Relaxed crystal structures

LaMgNi2Pb2 (P-3m1), relaxed in r2SCAN:
{"group": "P-3m1", "cell": {"a": 4.418, "c": 7.642}, "sites": [["La", "1a", 0, 0, 0], ["Mg", "1b", 0, 0, 0.5], ["Ni", "2d", "1/3", "2/3", 0.3864], ["Pb", "2d", "1/3", "2/3", 0.7304]]}

CaLaNi2Si2 (P-3m1), relaxed in r2SCAN:
{"group": "P-3m1", "cell": {"a": 3.975, "c": 8.712}, "sites": [["La", "1a", 0, 0, 0], ["Ca", "1b", 0, 0, 0.5], ["Ni", "2d", "1/3", "2/3", 0.2524], ["Si", "2d", "1/3", "2/3", 0.7461]]}

CaLaNi2Pb2 (P-3m1), relaxed in r2SCAN:
{"group": "P-3m1", "cell": {"a": 4.616, "c": 7.516}, "sites": [["La", "1a", 0, 0, 0], ["Ca", "1b", 0, 0, 0.5], ["Ni", "2d", "1/3", "2/3", 0.2732], ["Pb", "2d", "1/3", "2/3", 0.7262]]}

LiLaNi2Pb2 (P-3m1), no spin, relaxed in r2SCAN:
{"group": "P-3m1", "cell": {"a": 4.484, "c": 7.165}, "sites": [["La", "1a", 0, 0, 0], ["Li", "1b", 0, 0, 0.5], ["Ni", "2d", "1/3", "2/3", 0.3147], ["Pb", "2d", "1/3", "2/3", 0.6947]]}

YMgNi2Sn2 (P-3m1), relaxed in PBEsol:
{"group": "P-3m1", "cell": {"a": 4.366, "c": 6.749}, "sites": [["Y", "1a", 0, 0, 0], ["Mg", "1b", 0, 0, 0.5], ["Ni", "2d", "1/3", "2/3", 0.3183], ["Sn", "2d", "1/3", "2/3", 0.7247]]}

YMgNi2Ge2 (P-3m1), relaxed in PBEsol:
{"group": "P-3m1", "cell": {"a": 4.102, "c": 6.579}, "sites": [["Y", "1a", 0, 0, 0], ["Mg", "1b", 0, 0, 0.5], ["Ni", "2d", "1/3", "2/3", 0.3248], ["Ge", "2d", "1/3", "2/3", 0.7216]]}

YMgNi2Si2 (P-3m1), relaxed in PBEsol:
{"group": "P-3m1", "cell": {"a": 4.027, "c": 6.545}, "sites": [["Y", "1a", 0, 0, 0], ["Mg", "1b", 0, 0, 0.5], ["Ni", "2d", "1/3", "2/3", 0.3251], ["Si", "2d", "1/3", "2/3", 0.7137]]}

CaYNi2Ge2 (P-3m1), relaxed in PBEsol:
{"group": "P-3m1", "cell": {"a": 4.194, "c": 7.149}, "sites": [["Y", "1a", 0, 0, 0], ["Ca", "1b", 0, 0, 0.5], ["Ni", "2d", "1/3", "2/3", 0.2166], ["Ge", "2d", "1/3", "2/3", 0.7701]]}

LaMgNi2Sn2 (P-3m1), relaxed in r2SCAN:
{"group": "P-3m1", "cell": {"a": 4.367, "c": 7.482}, "sites": [["La", "1a", 0, 0, 0], ["Mg", "1b", 0, 0, 0.5], ["Ni", "2d", "1/3", "2/3", 0.3729], ["Sn", "2d", "1/3", "2/3", 0.7199]]}

CaLaNi2Ge2 (P-3m1), relaxed in r2SCAN:
{"group": "P-3m1", "cell": {"a": 4.081, "c": 8.532}, "sites": [["La", "1a", 0, 0, 0], ["Ca", "1b", 0, 0, 0.5], ["Ni", "2d", "1/3", "2/3", 0.2525], ["Ge", "2d", "1/3", "2/3", 0.7446]]}

LaMgNi2Si2 (P-3m1), relaxed in r2SCAN:
{"group": "P-3m1", "cell": {"a": 4.094, "c": 7.008}, "sites": [["La", "1a", 0, 0, 0], ["Mg", "1b", 0, 0, 0.5], ["Ni", "2d", "1/3", "2/3", 0.3565], ["Si", "2d", "1/3", "2/3", 0.7017]]}
